Relaxed surfaces of Te6P2Ba3 (R-3c)

Miller indices refer to the conventional cell with roughly a = 12.8 Å, c = 17.9 Å. A slab's termination, or an adsorbate's site, needn't be the most stable one. Unless it was free, the lattice is the bulk crystal's, which may come from another functional.

A (0001) slab (12 Ba, 8 P and 24 Te atoms), relaxed in r2SCAN:
44
Lattice="12.883 0 0 -6.4415 11.157 0 0 0 27.5659" pbc="T T F"
P 0 0 7.969
Te 10.525 0.348 8.81
Te 1.481 1.868 8.81
Te 7.319 8.941 8.81
Ba -1.443 3.637 9.469
Ba 4.013 8.089 9.469
Ba -2.57 10.588 9.469
Te 1.384 5.628 9.604
Te -2.259 7.144 9.604
Te 0.875 9.541 9.604
P 0 7.438 10.684
P 6.441 3.719 10.833
Te 5.437 1.631 11.831
Te 8.751 3.893 11.831
Te 5.136 5.632 11.831
Ba 8.806 0.425 12.186
Ba 2.406 3.318 12.186
Ba 8.112 7.414 12.186
Te -0.991 2.14 12.704
Te 5.084 9.228 12.704
Te -4.092 10.945 12.704
P 0 0 13.607
P 0 7.438 13.959
Te 0.991 5.298 14.862
Te -2.349 7.65 14.862
Te 1.358 9.367 14.862
Ba 4.771 0.024 15.38
Ba 10.477 4.12 15.38
Ba 4.077 7.013 15.38
Te 7.747 1.806 15.735
Te 4.132 3.545 15.735
Te 7.446 5.807 15.735
P 6.441 3.719 16.733
P 0 0 16.882
Te 2.259 0.294 17.962
Te 11.499 1.81 17.962
Te 5.566 9.054 17.962
Ba 1.443 3.801 18.097
Ba -3.871 8.007 18.097
Ba 2.428 10.506 18.097
Te -1.481 5.57 18.756
Te 2.358 7.09 18.756
Te -0.878 9.654 18.756
P 0 7.438 19.597

A (01-12) slab (12 Ba, 8 P and 24 Te atoms), relaxed in r2SCAN with the first 16 atoms held:
44
Lattice="9.5942 0 0 0 12.883 0 0 0 29.2169" pbc="T T F"
Ba 6.723 8.121 12.342
Ba 1.926 11.203 12.342
Te 3.564 1.329 13.172
Te 8.361 5.113 13.172
P 5.654 0 13.654
P 0.857 6.441 13.654
Te 0.114 8.773 14.27
Te 4.911 10.551 14.27
Ba 0.326 2.381 14.947
Ba 5.123 4.061 14.947
Te 6.695 1.003 15.723
Te 1.898 5.439 15.723
Te 5.807 7.444 16.009
Te 1.01 11.88 16.009
Ba 2.582 8.822 16.785
Ba 7.379 10.502 16.785
Ba 1.005 8.88 8.531
Ba 5.802 10.444 8.531
Te 7 1.201 8.635
Te 2.203 5.241 8.635
Te 7.569 7.557 8.876
Te 2.772 11.767 8.876
Ba 3.661 2.073 9.768
Ba 8.459 4.368 9.768
Te 3.499 8.387 10.68
Te 8.297 10.938 10.68
P 7.727 0.519 10.96
P 2.93 5.923 10.96
Te 0.395 1.537 11.437
Te 5.192 4.905 11.437
Te 2.879 2.342 17.447
Te 7.676 4.1 17.447
P 7.056 6.453 17.922
P 2.259 12.872 17.922
Te 8.96 7.948 18.574
Te 4.163 11.376 18.574
Ba 5.769 1.544 19.157
Ba 0.972 4.897 19.157
Te 9.15 1.809 19.452
Te 4.353 4.633 19.452
Te 4.633 8.472 19.814
Te 9.431 10.853 19.814
P 1.205 0.011 19.89
P 6.002 6.431 19.89

A (11-23) slab (18 Ba, 12 P and 36 Te atoms), relaxed in r2SCAN with the first 28 atoms held:
66
Lattice="9.5942 0 0 -0.9446 20.5694 0 0 0 29.3043" pbc="T T F"
P 7.792 0.758 12.316
Te 0.289 2.171 12.314
Te 0.114 10.11 12.354
Te 7.591 18.926 12.537
Te 8.361 6.295 12.577
P 0.857 7.708 12.574
Te 1.01 13.624 12.923
Te 2.794 17.255 13.146
Te 3.564 2.74 13.873
Ba 7.379 12.596 14.124
Ba 0.982 20.199 14.124
Te 5.807 9.457 14.443
P 2.05 15.275 14.523
Ba 5.123 5.914 14.605
Ba 2.582 11.018 14.7
P 5.654 1.657 14.781
Te 1.898 7.475 14.862
Ba 0.326 4.336 15.18
Ba 5.779 17.303 15.18
Te 4.141 14.192 15.431
Te 3.966 20.246 16.158
Te 6.695 3.308 16.381
P 6.848 9.224 16.73
Te 8.938 10.637 16.728
Te -0.831 18.576 16.767
Te 7.591 6.823 16.951
Te 7.416 14.761 16.991
P -0.087 16.174 16.988
P 7.039 13.177 8.297
Te -0.543 14.602 8.284
Te 8.006 10.945 8.629
Te 2.05 4.895 8.663
Te 3.826 14.9 9.055
Ba 1.609 11.984 9.731
Te 7.023 0.916 9.893
Ba 8.516 4.101 9.906
Te 3.314 8.58 9.994
P 5.732 13.8 10.18
Ba 3.717 2.315 10.448
Ba 4.936 18.05 10.391
Te 1.97 19.641 10.607
P 2.891 6.201 10.651
Te 5.349 5.458 10.923
Ba 0.364 16.647 10.874
Ba 6.608 8.814 10.965
Te 4.862 11.816 11.39
Te 6.776 15.377 11.823
Te 0.929 1.555 17.481
Te 2.843 5.116 17.914
Ba 1.097 8.118 18.339
Ba 7.341 0.285 18.431
Te 2.356 11.474 18.381
P 4.814 10.731 18.653
Te 4.79 17.86 18.697
Ba 3.988 14.617 18.856
Ba 1.824 19.451 18.913
P 1.973 3.133 19.124
Te 4.391 8.352 19.31
Ba 8.784 12.831 19.399
Te 0.682 16.016 19.412
Ba 6.096 4.948 19.573
Te 3.879 2.032 20.249
Te 5.655 12.037 20.641
Te 9.293 5.988 20.675
Te 8.248 2.33 21.021
P 0.666 3.756 21.007

A (10-14) slab (18 Ba, 12 P and 36 Te atoms), relaxed in r2SCAN:
66
Lattice="12.883 0 0 0 16.063 0 0 0 28.4276" pbc="T T F"
Ba 4.801 1.658 8.395
Te 7.854 0.273 8.628
Te 5.015 8.106 8.9
Te 11.97 4.668 9.317
P 0.019 2.36 9.377
Te 0.922 12.755 9.449
Te 4.133 14.583 9.369
Te 8.68 6.509 9.496
P 12.735 10.475 9.552
Ba 10.501 13.933 9.7
Ba 2.359 6.021 9.913
Te 5.45 4.438 10.427
Te 10.391 10.569 10.427
P 6.354 15.274 10.436
Te 2.289 2.593 10.491
P 6.446 6.836 10.512
Ba 4.033 11.185 10.542
Ba 8.949 3.237 10.581
Te 7.33 12.978 10.626
Te 11.608 0.951 11.029
Te 1.205 9.074 11.194
Ba 11.074 7.4 11.992
Ba 1.709 15.406 11.998
Te 11.553 14.028 13.124
Te 1.256 5.964 13.306
P 6.532 8.137 13.609
Ba 8.847 11.682 13.633
Te 7.428 2.217 13.677
Ba 4.084 3.56 13.672
Te 5.465 10.419 13.737
P 6.414 15.985 13.66
Te 10.494 4.299 13.773
Te 2.359 12.397 13.819
Te 4.082 0.193 14.609
Te 0.976 2.17 14.691
Te 8.831 8.29 14.654
Ba 10.477 0.908 14.794
P 12.793 4.452 14.818
Ba 2.357 9.029 14.756
Te 11.896 10.373 14.751
P 0.028 12.667 14.767
Te 5.185 6.626 15.122
Te 7.771 14.624 15.303
Ba 8.251 5.19 16.436
Ba 4.733 13.247 16.429
Te 5.236 3.515 17.234
Te 7.717 11.639 17.399
Ba 10.376 9.352 17.847
Te 11.995 15.674 17.801
Ba 2.408 1.404 17.885
P 12.879 5.754 17.916
Te 4.153 9.996 17.936
Te 8.934 2.021 18.001
Te 0.991 8.152 18.001
P 0.088 13.378 17.992
Ba 4.083 6.569 18.515
Ba 8.823 14.719 18.728
P 6.59 2.114 18.876
Te 10.644 6.08 18.932
Te 5.519 15.898 18.979
Te 7.354 7.922 19.111
P 6.423 10.23 19.051
Te 2.309 14.069 19.058
Te 1.426 4.483 19.528
Te 11.47 12.316 19.8
Ba 1.641 10.932 20.032
